Relaxed surfaces of Pd2Li3Be13 (P-6m2)

Miller indices refer to the conventional cell with roughly a = 4.3 Å, c = 10.7 Å. A slab's termination, or an adsorbate's site, needn't be the most stable one. Unless it was free, the lattice is the bulk crystal's, which may come from another functional.

A (0001) slab (13 Be, 3 Li and 2 Pd atoms), relaxed in PBEsol with the first 6 atoms held:
18
Lattice="4.2994 0 0 -2.1497 3.7234 0 0 0 23.5358" pbc="T T F"
Be 2.15 0 10.666
Be -1.075 1.862 10.666
Be 1.075 1.862 10.666
Li 0 0 12.456
Be 2.15 1.241 12.456
Be 0 2.482 12.456
Be 1.054 0.608 7.237
Be 3.246 0.608 7.237
Be 2.15 2.507 7.237
Li 0 2.482 8.511
Be 2.15 1.241 8.938
Pd 0 0 9.364
Be -1.06 1.87 14.231
Be 1.06 1.87 14.231
Be 0 3.707 14.231
Pd 0 0 15.386
Be 2.15 1.241 15.881
Li 0 2.482 16.52

A (10-10) slab (39 Be, 9 Li and 6 Pd atoms), relaxed in PBEsol with the first 18 atoms held:
54
Lattice="4.2994 0 0 0 10.6317 0 0 0 24.2225" pbc="T T F"
Be 0 0 10.877
Li 0 3.94 10.877
Be 2.15 5.316 10.863
Li 0 6.692 10.877
Be 1.075 1.79 11.497
Be 3.225 1.79 11.497
Be 1.075 8.841 11.497
Be 3.225 8.841 11.497
Be 2.15 0 12.118
Be 2.15 3.54 12.118
Be 2.15 7.092 12.118
Be 1.063 5.316 12.745
Be 3.236 5.316 12.745
Li 0 0 13.359
Be 2.15 1.79 13.359
Pd 0 3.187 13.359
Pd 0 7.444 13.359
Be 2.15 8.841 13.359
Li 2.15 3.824 6.915
Li 2.15 6.807 6.915
Be 0 5.316 7.231
Be 2.15 0 7.351
Be 1.106 1.767 7.911
Be 3.193 1.767 7.911
Be 1.106 8.865 7.911
Be 3.193 8.865 7.911
Be 0 0 8.201
Be 0 3.537 8.448
Be 0 7.095 8.448
Be 1.103 5.316 8.996
Be 3.197 5.316 8.996
Pd 2.15 3.197 9.607
Pd 2.15 7.434 9.607
Li 2.15 0 9.702
Be 0 1.808 9.672
Be 0 8.824 9.672
Be 2.15 0 14.603
Li 2.15 3.961 14.568
Be 0 5.316 14.602
Li 2.15 6.671 14.568
Be 1.084 1.787 15.21
Be 3.215 1.787 15.21
Be 1.084 8.845 15.21
Be 3.215 8.845 15.21
Be 0 3.581 15.835
Be 0 7.05 15.835
Be 0 0 15.852
Be 1.092 5.316 16.585
Be 3.207 5.316 16.585
Pd 2.15 3.142 16.896
Pd 2.15 7.49 16.896
Be 0 1.865 17.033
Be 0 8.767 17.033
Li 2.15 0 17.154

A (10-11) slab (39 Be, 9 Li and 6 Pd atoms), relaxed in PBEsol with the first 24 atoms held:
54
Lattice="4.2994 0 0 2.1497 11.2648 0 0 0 24.8236" pbc="T T F"
Be 2.15 3.381 10.057
Be 4.299 7.114 10.064
Li 4.299 4.675 10.525
Be 2.15 1.29 10.654
Li 2.15 8.803 10.655
Be 4.299 10.493 11.248
Pd 4.299 0.547 11.709
Be 1.063 2.759 11.833
Be 3.236 2.759 11.833
Be 2.15 4.642 11.828
Be 3.225 6.498 11.821
Be 5.374 6.498 11.821
Be 4.299 8.393 11.827
Be 2.15 7.983 12.998
Be 3.225 9.878 13.004
Be 5.374 9.878 13.004
Li 2.15 0.847 13.129
Pd 4.299 4.565 13.116
Be 4.299 2.15 13.571
Be 2.15 5.883 13.578
Li 2.15 3.444 14.039
Be 4.299 0.059 14.168
Li 4.299 7.573 14.17
Be 2.15 9.262 14.762
Be 4.299 2.552 7.348
Be 4.299 0.582 7.876
Pd 2.15 1.864 8.25
Be 1.082 4.036 8.298
Be 3.218 4.036 8.298
Be 4.299 5.818 8.451
Be 3.173 7.712 8.469
Be 5.425 7.712 8.469
Be 2.15 9.6 8.477
Be 4.299 9.291 9.282
Pd 2.15 5.816 9.503
Be 3.236 11.145 9.497
Be 5.363 11.145 9.497
Li 4.299 2.117 9.706
Be 1.063 1.521 15.341
Be 3.237 1.521 15.341
Be 4.299 3.387 15.31
Be 1.089 5.254 15.322
Be 3.21 5.254 15.322
Pd 4.299 10.566 15.289
Be 2.15 7.118 15.409
Be 3.284 8.618 16.349
Be 5.315 8.618 16.349
Be 4.299 6.773 16.428
Pd 2.15 3.314 16.526
Li 2.15 10.816 16.77
Be 2.15 0.914 16.962
Be 4.299 4.641 16.989
Li 2.15 6.004 17.616
Li 4.299 2.295 17.755

A (11-20) slab (65 Be, 15 Li and 10 Pd atoms), relaxed in PBEsol:
90
Lattice="7.4467 0 0 0 10.6317 0 0 0 25.029" pbc="T T F"
Li 7.245 9.412 7.033
Be 0.499 5.237 7.25
Be 5.905 1.762 7.448
Li 2.572 6.814 7.927
Li 2.559 3.827 7.967
Be 6.11 5.265 8.135
Be 2.478 0.04 8.325
Be 5.126 0.015 8.288
Pd 7.414 3.23 8.322
Pd 7.443 7.193 8.341
Be 3.844 1.688 8.406
Be 5.054 3.509 8.382
Be 5.13 7.125 8.408
Be 7.428 0.7 8.638
Be 3.81 9.019 8.689
Be 1.712 8.842 9.11
Be 1.857 1.83 9.245
Be 5.859 8.897 9.182
Be 0.71 5.243 9.272
Be 4.353 5.301 9.257
Be 5.657 1.818 9.476
Be 1.265 0.016 10.293
Be 1.327 7.081 10.328
Pd 3.758 7.387 10.307
Be 6.285 0.009 10.4
Li 3.788 0.217 10.446
Pd 3.762 3.176 10.362
Be 1.337 3.543 10.399
Li 6.254 3.969 10.429
Be 2.563 5.303 10.387
Li 6.252 6.658 10.431
Be 0.063 8.811 10.444
Be 0.072 1.82 10.466
Be 5.57 8.833 11.327
Be 1.979 8.875 11.32
Be 0.687 5.326 11.45
Be 4.381 5.295 11.423
Be 1.939 1.793 11.482
Be 5.671 1.802 11.573
Li 0.101 0 12.515
Be 2.57 0 12.515
Be 5.015 0 12.515
Pd 0.067 3.194 12.523
Li 2.544 3.931 12.537
Be 6.284 5.316 12.515
Li 2.544 6.701 12.492
Be 4.984 7.083 12.479
Pd 0.067 7.438 12.507
Be 3.779 8.839 12.47
Be 3.779 1.793 12.559
Be 4.984 3.548 12.55
Be 1.939 8.839 13.547
Be 5.671 8.829 13.456
Be 0.687 5.306 13.579
Be 4.381 5.337 13.606
Be 1.979 1.757 13.709
Be 5.57 1.799 13.702
Be 0.063 1.821 14.585
Li 6.252 3.974 14.598
Be 2.563 5.328 14.642
Li 6.254 6.663 14.6
Be 1.337 7.089 14.63
Be 0.072 8.811 14.563
Li 3.788 10.415 14.583
Be 6.285 10.623 14.629
Pd 3.758 3.245 14.722
Be 1.327 3.551 14.701
Pd 3.762 7.456 14.667
Be 1.265 10.616 14.736
Be 5.657 8.813 15.553
Be 5.859 1.735 15.847
Be 4.353 5.331 15.772
Be 0.71 5.389 15.757
Be 1.857 8.802 15.784
Be 1.712 1.79 15.919
Be 3.81 1.612 16.34
Be 7.428 9.931 16.391
Be 5.13 3.507 16.621
Be 5.054 7.123 16.647
Be 3.844 8.944 16.623
Pd 7.443 3.439 16.688
Pd 7.414 7.401 16.707
Be 2.478 10.592 16.704
Be 5.126 10.617 16.741
Be 6.11 5.367 16.894
Li 2.572 3.817 17.102
Li 2.559 6.805 17.062
Be 5.905 8.87 17.581
Be 0.499 5.395 17.779
Li 7.245 1.219 17.996

A (20-21) slab (78 Be, 18 Li and 12 Pd atoms), relaxed in PBEsol with the first 48 atoms held:
108
Lattice="4.2994 0 0 2.1497 21.5869 0 0 0 26.4376" pbc="T T F"
Be 4.299 8.067 11.111
Be 3.224 18.86 11.111
Be 5.375 18.86 11.111
Li 2.15 9.83 11.42
Be 4.299 17.03 11.42
Li 4.299 3.025 11.488
Be 1.075 0.8 11.728
Be 3.225 0.8 11.728
Be 2.15 4.382 11.712
Be 4.299 11.594 11.729
Be 3.213 15.172 11.732
Be 5.386 15.172 11.732
Li 4.299 5.735 11.962
Pd 2.15 12.97 11.969
Be 4.299 20.517 12.031
Be 2.15 2.416 12.641
Be 4.299 9.616 12.642
Pd 2.15 17.163 12.703
Be 1.075 7.746 12.944
Be 3.225 7.746 12.944
Be 4.299 18.539 12.945
Be 2.15 5.915 13.254
Li 4.299 13.497 13.322
Li 2.15 20.303 13.253
Be 2.15 14.855 13.546
Be 2.15 0.479 13.562
Be 1.063 4.058 13.565
Be 3.236 4.058 13.565
Be 3.225 11.273 13.562
Be 5.374 11.273 13.562
Pd 4.299 1.855 13.803
Li 4.299 16.208 13.796
Be 2.15 9.402 13.865
Pd 4.299 6.048 14.537
Be 2.15 12.889 14.475
Be 4.299 20.088 14.476
Be 2.15 7.424 14.779
Be 3.225 18.218 14.778
Be 5.374 18.218 14.778
Li 4.299 9.188 15.087
Be 2.15 16.388 15.088
Li 2.15 2.382 15.155
Be 1.075 0.158 15.396
Be 3.224 0.158 15.396
Be 4.299 3.74 15.38
Be 2.15 10.951 15.396
Be 3.236 14.53 15.399
Be 5.363 14.53 15.399
Be 2.15 14.253 7.343
Be 4.299 21.367 7.31
Be 3.276 19.517 7.624
Be 5.323 19.517 7.624
Be 3.23 15.88 8.018
Be 5.369 15.88 8.018
Be 2.15 17.657 7.95
Be 2.15 21.248 7.97
Be 1.125 1.413 8.223
Be 3.174 1.413 8.223
Be 2.15 12.394 8.185
Pd 4.299 13.721 8.337
Pd 4.299 17.83 8.947
Be 2.15 10.258 9.138
Be 4.299 3.051 9.167
Be 2.15 19.2 9.334
Be 1.126 8.39 9.441
Be 3.173 8.39 9.441
Be 4.299 6.504 9.738
Li 2.15 14.202 9.734
Li 4.299 20.943 9.655
Be 4.299 15.531 9.842
Be 4.299 1.112 9.938
Be 1.069 4.699 9.89
Be 3.23 4.699 9.89
Be 3.237 11.953 9.894
Be 5.362 11.953 9.894
Pd 2.15 2.545 10.049
Be 4.299 10.083 9.995
Li 2.15 16.845 10.163
Pd 2.15 6.67 10.756
Be 4.299 13.549 10.795
Be 2.15 20.719 10.908
Li 2.15 5.076 15.601
Pd 4.299 12.334 15.709
Be 2.15 19.881 15.654
Be 4.299 1.772 16.33
Pd 4.299 16.505 16.283
Be 2.15 8.941 16.375
Be 1.088 7.085 16.6
Be 3.211 7.085 16.6
Be 2.15 17.93 16.554
Be 4.299 5.237 16.913
Li 4.299 19.645 16.997
Be 3.284 10.573 17.067
Be 5.314 10.573 17.067
Li 2.15 12.814 17.131
Be 4.299 14.195 17.113
Be 1.064 3.396 17.245
Be 3.236 3.396 17.245
Be 2.15 21.41 17.163
Pd 2.15 1.249 17.402
Be 4.299 8.766 17.446
Li 2.15 15.68 17.656
Pd 2.15 5.353 18.099
Be 4.299 6.759 18.341
Li 2.15 8.207 18.734
Be 2.15 3.095 18.937
Li 4.299 1.576 18.991
Li 4.299 4.53 19.491

A (10-12) slab (52 Be, 12 Li and 8 Pd atoms), relaxed in PBEsol with the first 25 atoms held:
72
Lattice="4.2994 0 0 0 12.9802 0 0 0 26.4837" pbc="T T F"
Be 1.075 4.038 11.19
Be 3.225 4.038 11.19
Be 0 5.86 11.709
Be 0 8.038 11.72
Be 0 10.183 11.707
Be 0 12.358 11.698
Pd 0 1.825 11.914
Li 2.15 0.497 12.499
Pd 2.15 9.183 12.521
Be 2.15 2.969 12.715
Be 2.15 5.148 12.726
Be 1.075 6.971 13.244
Be 3.225 6.971 13.244
Be 1.086 11.278 13.239
Be 3.213 11.278 13.239
Be 0 0.113 13.745
Li 0 4.436 13.742
Li 0 9.087 13.969
Be 1.075 1.902 14.24
Be 3.224 1.902 14.24
Be 2.15 10.222 14.748
Be 2.15 3.724 14.759
Be 2.15 5.902 14.77
Be 2.15 8.047 14.756
Pd 2.15 12.669 14.963
Be 1.06 2.618 7.274
Be 3.24 2.618 7.274
Li 0 0.185 7.568
Be 0 4.321 7.798
Li 0 9 7.823
Be 1.122 6.159 8.333
Be 3.177 6.159 8.333
Be 2.15 1.446 8.602
Pd 2.15 4.039 8.791
Be 2.15 7.938 8.823
Be 2.15 10.195 8.808
Be 2.15 12.228 8.772
Li 0 2.605 9.48
Pd 0 11.297 9.5
Be 0 7.348 9.63
Be 0 5.106 9.718
Be 1.056 0.427 10.159
Be 3.243 0.427 10.159
Be 1.062 9.118 10.224
Be 3.237 9.118 10.224
Be 2.15 2.245 10.662
Li 2.15 6.581 10.779
Li 2.15 11.241 10.991
Li 0 11.339 15.498
Pd 0 7.037 15.561
Be 0 3.06 15.723
Be 0 0.832 15.772
Be 1.07 4.857 16.272
Be 3.229 4.857 16.272
Be 1.071 9.121 16.282
Be 3.228 9.121 16.282
Li 2.15 2.232 16.644
Be 2.15 10.919 16.743
Li 2.15 6.962 17.048
Be 1.069 12.728 17.295
Be 3.231 12.728 17.295
Be 0 3.842 17.763
Be 0 8.082 17.77
Be 0 1.511 17.929
Be 0 5.95 17.865
Pd 0 10.528 17.862
Pd 2.15 4.79 18.434
Be 2.15 1 18.7
Be 2.15 11.598 18.665
Li 2.15 9.034 18.875
Be 1.121 2.82 19.124
Be 3.178 2.82 19.124

A (11-23) slab (78 Be, 18 Li and 12 Pd atoms), relaxed in PBEsol with the first 39 atoms held:
108
Lattice="7.4467 0 0 3.7234 12.4348 0 0 0 25.3269" pbc="T T F"
Be 6.219 0.086 10.825
Be 7.446 4.215 10.816
Be 3.723 8.391 10.835
Li 2.482 1.262 11.539
Pd 7.447 9.586 11.56
Be 4.964 1.604 11.747
Be 1.862 3.657 11.735
Be 5.585 3.657 11.735
Li 3.723 5.745 11.744
Be 6.206 5.745 11.744
Be 8.688 5.745 11.744
Be 4.964 9.887 11.742
Be 4.337 11.969 11.735
Be 5.585 7.833 11.754
Be 9.309 7.834 11.754
Be 8.061 11.957 11.754
Pd 7.447 1.905 11.929
Li 9.929 10.229 11.95
Be 3.723 3.1 12.654
Be 7.446 7.276 12.673
Be 6.219 11.405 12.663
Li 6.206 0.147 13.377
Pd 3.723 8.471 13.398
Be 1.241 0.489 13.585
Be 1.862 2.543 13.573
Be 5.585 2.542 13.573
Be 2.482 4.631 13.582
Be 4.964 4.631 13.582
Li 7.447 4.631 13.582
Be 5.585 6.719 13.592
Be 9.309 6.719 13.592
Be 8.688 8.772 13.58
Be 4.337 10.842 13.592
Be 8.061 10.854 13.573
Pd 3.723 0.79 13.767
Li 6.206 9.114 13.788
Be 7.446 1.985 14.492
Be 3.723 6.161 14.511
Be 9.942 10.29 14.501
Be 6.297 2.6 7.267
Be 7.436 6.302 7.411
Li 2.474 3.557 7.545
Li 6.268 0.056 7.951
Be 4.405 1.768 8.023
Be 0.631 1.837 8.091
Be 5.555 5.871 8.094
Be 8.574 7.917 8.144
Li 3.721 8.102 8.142
Pd 7.396 11.822 8.133
Be 5.034 12.17 8.127
Be 4.935 3.816 8.177
Be 1.837 5.911 8.151
Be 6.302 7.905 8.189
Be 5.583 10.147 8.218
Be 9.344 10.092 8.212
Pd 7.401 4.236 8.347
Be 2.512 1.297 8.931
Be 7.451 9.523 8.965
Be 3.718 5.326 9.065
Pd 3.719 10.703 9.613
Li 6.211 2.362 9.721
Be 0.619 0.649 9.905
Be 4.325 0.693 9.894
Be 1.266 2.735 9.914
Be 1.876 4.763 9.901
Be 5.574 4.786 9.928
Be 2.533 6.868 9.923
Be 4.919 6.872 9.895
Be 5.577 8.938 9.931
Be 9.314 8.935 9.933
Be 8.676 11.034 9.939
Li 7.449 6.884 10.045
Pd 3.712 3.035 10.089
Li 6.186 11.366 10.217
Li 6.167 11.437 15.107
Li 3.729 3.461 15.258
Pd 7.459 7.34 15.273
Be 1.85 1.428 15.399
Be 5.584 1.441 15.395
Be 1.199 3.508 15.441
Be 6.256 3.512 15.415
Be 1.851 5.591 15.376
Be 5.616 5.626 15.434
Be 4.995 7.64 15.381
Be 4.307 9.703 15.44
Be 8.027 9.71 15.39
Be 8.665 11.784 15.383
Li 2.475 8.018 15.572
Pd 3.712 12.115 15.715
Be 7.463 5.08 16.291
Be 3.72 0.842 16.378
Be 6.182 9.076 16.414
Pd 3.734 6.131 16.932
Be 1.854 0.222 17.121
Be 5.604 0.282 17.12
Be 2.576 2.475 17.116
Li 7.439 2.266 17.185
Be 4.847 2.462 17.172
Be 1.864 4.521 17.206
Be 5.563 4.474 17.176
Be 8.885 6.627 17.156
Be 4.202 8.399 17.181
Be 8.104 8.648 17.178
Be 5.016 10.632 17.178
Pd 7.373 10.968 17.172
Li 9.943 10.332 17.314
Li 6.256 6.823 17.754
Be 3.721 4.072 17.914

A (11-22) slab (78 Be, 18 Li and 12 Pd atoms), relaxed in PBEsol:
108
Lattice="7.4467 0 0 0 11.4681 0 0 0 26.2162" pbc="T T F"
Be 0.458 3.86 7.25
Li 2.532 2.106 7.395
Pd 7.388 1.462 7.578
Be 5.064 1.675 7.676
Be 7.436 7.315 7.74
Be 1.879 11.219 7.938
Be 5.596 11.181 7.916
Be 6.096 3.408 8.111
Be 1.124 9.032 8.226
Li 3.713 9.228 8.195
Be 6.31 9.027 8.279
Li 2.538 4.692 8.498
Be 1.837 7.042 8.537
Be 5.565 6.999 8.521
Pd 7.4 5.335 8.832
Be 0.01 10.757 8.77
Be 5.006 4.975 8.932
Be 0.626 2.97 9.106
Be 4.318 2.972 9.123
Pd 3.728 0.544 9.225
Be 1.223 0.919 9.52
Be 3.726 6.598 9.572
Li 6.205 1.276 9.728
Be 1.873 10.313 9.814
Be 5.575 10.326 9.824
Be 2.508 2.535 10.103
Be 2.529 8.269 10.136
Be 4.921 8.276 10.117
Li 0.004 8.28 10.277
Be 1.843 6.2 10.442
Be 5.577 6.238 10.513
Li 6.221 3.804 10.64
Be 1.253 4.188 10.75
Be 3.727 9.921 10.82
Pd 3.713 4.488 10.91
Be 4.333 2.116 11.083
Be 0.64 2.148 11.155
Pd 0.01 11.204 11.326
Be 4.966 0.063 11.473
Be 0.005 5.789 11.465
Li 2.499 0.446 11.584
Be 1.862 9.517 11.804
Be 5.604 9.51 11.795
Be 6.232 1.718 12.117
Be 1.25 7.432 12.142
Li 3.738 7.458 12.116
Be 6.212 7.439 12.169
Be 1.877 5.372 12.417
Be 5.596 5.38 12.448
Li 2.492 2.976 12.625
Be 4.964 3.363 12.762
Be 0.009 9.099 12.795
Pd 0.008 3.687 12.913
Be 0.62 1.286 13.1
Be 4.343 1.317 13.116
Pd 3.732 10.384 13.303
Be 3.732 4.973 13.421
Be 1.241 10.708 13.454
Li 6.215 11.095 13.592
Be 1.872 8.691 13.768
Be 5.6 8.699 13.799
Be 2.489 6.632 14.047
Be 2.509 0.885 14.099
Li 0.015 6.613 14.1
Be 4.973 6.64 14.075
Be 1.881 4.561 14.421
Be 5.585 4.554 14.413
Li 6.222 2.157 14.632
Be 1.242 2.54 14.743
Be 3.728 8.283 14.752
Pd 3.734 2.867 14.89
Be 0.61 0.487 15.133
Be 4.364 0.455 15.061
Pd 7.436 9.584 15.306
Be 0.003 4.15 15.396
Be 4.976 9.883 15.467
Li 2.498 10.267 15.576
Be 1.853 7.833 15.703
Be 5.566 7.871 15.774
Li 3.727 5.791 15.939
Be 6.231 0.068 16.113
Be 1.198 5.795 16.1
Be 6.253 5.802 16.08
Be 1.851 3.746 16.393
Be 5.596 3.758 16.403
Li 2.482 1.327 16.488
Be 0.002 7.473 16.644
Be 4.947 1.684 16.696
Pd 0.004 2.059 16.992
Be 0.595 11.099 17.094
Be 4.35 11.101 17.11
Be 1.282 9.096 17.284
Be 3.733 3.314 17.447
Pd 3.676 8.736 17.384
Be 5.561 7.029 17.679
Be 1.842 7.072 17.695
Li 6.262 9.379 17.718
Be 2.587 5.044 17.937
Li 7.437 4.843 18.021
Be 4.847 5.039 17.99
Be 2.372 10.663 18.105
Be 1.872 2.891 18.3
Be 5.602 2.852 18.279
Be 1.341 0.928 18.54
Be 3.713 6.756 18.477
Pd 3.665 1.141 18.638
Li 6.256 0.497 18.822
Be 4.181 10.211 18.966
